Relaxed surfaces of Ra2CaWO6 (Fm-3m)

Miller indices refer to the conventional cell with roughly a = 8.5 Å. A slab's termination, or an adsorbate's site, needn't be the most stable one. Unless it was free, the lattice is the bulk crystal's, which may come from another functional.

A (100) slab (3 Ca, 18 O, 6 Ra and 3 W atoms), relaxed in r2SCAN+U with the first 10 atoms held:
30
Lattice="6.0141 0 0 0 6.0141 0 0 0 26.7456" pbc="T T F"
Ca 0 0 12.213
O 1.641 1.641 12.213
O 4.373 1.641 12.213
W 3.007 3.007 12.213
O 1.641 4.373 12.213
O 4.373 4.373 12.213
O 3.007 3.007 14.145
Ra 3.007 0 14.339
Ra 0 3.007 14.339
O 0 0 14.533
Ca 3.007 3.007 7.852
O 1.328 1.328 7.985
O 4.686 1.328 7.985
O 1.328 4.686 7.985
O 4.686 4.686 7.985
W 0 0 8.187
O 0 0 10
Ra 3.007 0 10.023
Ra 0 3.007 10.023
O 3.007 3.007 10.243
W 0 0 16.481
O 1.364 1.364 16.477
O 4.65 1.364 16.477
Ca 3.007 3.007 16.537
O 1.364 4.65 16.477
O 4.65 4.65 16.477
O 0 0 18.405
Ra 3.007 0 18.491
Ra 0 3.007 18.491
O 3.007 3.007 18.763

A (111) slab (6 Ca, 36 O, 12 Ra and 6 W atoms), relaxed in r2SCAN+U:
60
Lattice="6.0141 0 0 0 10.4167 0 0 0 30.6514" pbc="T T F"
Ca 0 3.465 8.222
O 1.625 4.383 9.204
O 4.389 4.383 9.204
O 0 1.625 9.266
O 3.007 6.76 9.312
Ra 0 7.11 9.318
Ra 3.007 1.575 9.436
O 1.372 9.653 9.386
O 4.642 9.653 9.386
W 3.007 5.232 10.319
W 0 10.399 10.366
O 1.366 0.843 11.544
O 4.648 0.843 11.544
O 3.007 3.603 11.46
O 1.615 5.965 11.461
O 4.399 5.965 11.461
O 0 8.832 11.546
Ra 3.007 8.68 11.565
Ra 0 3.458 11.711
Ca 3.007 1.743 12.901
Ca 0 6.94 12.89
Ra 3.007 5.217 14.068
Ra 0 10.407 14.062
O 1.367 2.687 14.218
O 4.647 2.687 14.218
O 0 5.046 14.202
O 1.642 7.885 14.207
O 4.372 7.885 14.207
O 3.007 10.257 14.216
W 0 3.472 15.326
W 3.007 8.681 15.326
O 0 1.898 16.449
O 1.367 4.257 16.434
O 4.647 4.257 16.434
O 3.007 7.104 16.435
O 1.642 9.476 16.444
O 4.372 9.476 16.444
Ra 3.007 1.727 16.584
Ra 0 6.954 16.589
Ca 0 0.005 17.761
Ca 3.007 5.202 17.75
Ra 0 3.487 18.941
O 1.366 6.102 19.108
O 4.648 6.102 19.108
O 0 8.529 19.106
Ra 3.007 8.681 19.086
O 1.615 0.979 19.19
O 4.399 0.979 19.19
O 3.007 3.342 19.192
W 3.007 1.712 20.333
W 0 6.962 20.285
Ra 3.007 5.369 21.215
O 3.007 0.185 21.339
O 1.372 7.708 21.265
O 4.642 7.708 21.265
Ra 0 10.251 21.333
O 1.625 2.562 21.448
O 4.389 2.562 21.448
O 0 5.319 21.385
Ca 0 3.48 22.429

A (100) slab (6 Ca, 36 O, 12 Ra and 6 W atoms), relaxed in r2SCAN+U:
60
Lattice="8.5052 0 0 0 8.5052 0 0 0 28.6778" pbc="T T F"
O 3.996 0 8.196
O 0.257 4.253 8.196
Ra 2.126 2.126 8.307
Ra 2.126 6.379 8.307
O 2.108 0 9.971
W 4.294 0 10.008
O 2.145 4.253 9.971
W 8.463 4.253 10.008
O 4.125 1.938 10.094
O 0.128 2.314 10.094
O 0.128 6.191 10.094
O 4.125 6.567 10.094
O 6.12 0 10.169
Ca 8.385 0 10.203
Ca 4.372 4.253 10.203
O 6.638 4.253 10.169
O 4.081 0 11.978
O 0.172 4.253 11.978
Ra 2.126 2.126 12.204
Ra 6.379 2.126 12.219
Ra 2.126 6.379 12.204
Ra 6.379 6.379 12.219
O 8.423 0 12.408
O 4.335 4.253 12.408
O 1.873 0 14.339
Ca 4.208 0 14.339
O 6.523 0 14.339
W 8.469 0 14.339
O 8.46 1.927 14.339
O 4.298 2.325 14.339
Ca 0.044 4.253 14.339
O 2.379 4.253 14.339
W 4.289 4.253 14.339
O 6.235 4.253 14.339
O 4.298 6.18 14.339
O 8.46 6.578 14.339
O 8.423 0 16.269
O 4.335 4.253 16.269
Ra 2.126 2.126 16.474
Ra 6.379 2.126 16.459
Ra 2.126 6.379 16.474
Ra 6.379 6.379 16.459
O 4.081 0 16.699
O 0.172 4.253 16.699
O 6.12 0 18.509
Ca 8.385 0 18.475
Ca 4.372 4.253 18.475
O 6.638 4.253 18.509
O 4.125 1.938 18.584
O 0.128 2.314 18.584
O 0.128 6.191 18.584
O 4.125 6.567 18.584
O 2.108 0 18.707
W 4.294 0 18.669
O 2.145 4.253 18.707
W 8.463 4.253 18.669
Ra 2.126 2.126 20.371
Ra 2.126 6.379 20.371
O 3.996 0 20.482
O 0.257 4.253 20.482

A (110) slab (4 Ca, 24 O, 8 Ra and 4 W atoms), relaxed in r2SCAN+U:
40
Lattice="6.0141 0 0 0 8.5052 0 0 0 27.6735" pbc="T T F"
O 1.435 0 8.13
O 4.58 0 8.13
W 0 0 9.22
Ra 3.007 1.884 9.423
O 0 1.964 9.408
O 0 6.541 9.408
Ra 3.007 6.621 9.423
Ca 0 4.253 9.47
O 1.383 0 10.802
O 4.631 0 10.802
O 1.679 4.253 10.833
O 4.335 4.253 10.833
Ra 0 2.044 12.289
O 3.007 2.326 12.282
W 3.007 4.253 12.281
O 3.007 6.179 12.282
Ra 0 6.461 12.289
Ca 3.007 0 12.414
O 1.625 4.253 13.587
O 4.389 4.253 13.587
O 1.382 0 14.086
O 4.632 0 14.086
Ca 0 4.253 15.259
W 0 0 15.393
O 0 1.926 15.391
Ra 3.007 2.208 15.384
Ra 3.007 6.297 15.384
O 0 6.579 15.391
O 1.328 0 16.84
O 4.686 0 16.84
O 1.624 4.253 16.871
O 4.39 4.253 16.871
Ca 3.007 0 18.203
O 3.007 2.289 18.265
Ra 0 2.369 18.251
Ra 0 6.137 18.251
O 3.007 6.216 18.265
W 3.007 4.253 18.454
O 1.573 4.253 19.544
O 4.442 4.253 19.544

A (210) slab (6 Ca, 36 O, 12 Ra and 6 W atoms), relaxed in r2SCAN+U:
60
Lattice="8.5052 0 0 -4.2526 9.5091 0 0 0 27.3309" pbc="T T F"
O 4.076 7.933 8.087
Ra 6.571 3.145 8.183
O 6.531 0.256 8.708
O -0.29 5.065 8.902
Ca 4.185 0.156 9.03
O -2.442 9.454 9.004
O 4.399 4.636 9.128
W 4.163 9.413 9.114
O -0.053 1.784 9.534
Ra 2.058 6.364 9.55
Ra -2.17 6.611 9.881
O 4.28 2.042 10.045
Ca 0.056 3.801 10.754
W 4.246 3.823 10.797
O 0.057 8.379 10.832
O 4.011 8.714 10.764
O 6.221 3.719 10.889
O 2.356 3.891 10.881
O 4.332 5.55 11.667
Ra 2.141 1.015 11.815
Ra 6.32 1.015 11.843
O -0.007 5.846 11.919
O 4.238 2.968 12.589
O -1.938 7.67 12.593
W 0.006 7.594 12.662
O 1.914 7.607 12.727
Ca 4.238 7.571 12.745
O 0.077 2.659 12.894
O -0.016 9.387 13.439
Ra 6.369 4.743 13.646
Ra 2.136 4.766 13.684
O 0.016 0.122 13.892
O -0.077 6.85 14.437
Ca 4.267 1.938 14.586
O 6.591 1.902 14.604
O 1.938 1.839 14.738
W -0.006 1.915 14.669
O 4.267 6.541 14.742
O 0.007 3.663 15.412
Ra -2.141 8.494 15.516
Ra 2.185 8.494 15.488
O 4.173 3.959 15.664
O -2.356 5.618 16.45
O 2.284 5.79 16.442
O -0.057 1.13 16.499
W 4.259 5.686 16.533
O 4.494 0.795 16.566
Ca -0.056 5.708 16.577
O 4.226 7.467 17.286
Ra 2.17 2.898 17.45
Ra 6.448 3.145 17.781
O 0.053 7.725 17.797
W 4.342 0.096 18.217
O 4.106 4.873 18.203
O 2.442 0.055 18.327
Ca 4.321 9.353 18.3
O 0.29 4.445 18.428
O 1.974 9.253 18.623
Ra 1.934 6.364 19.148
O 4.429 1.576 19.244
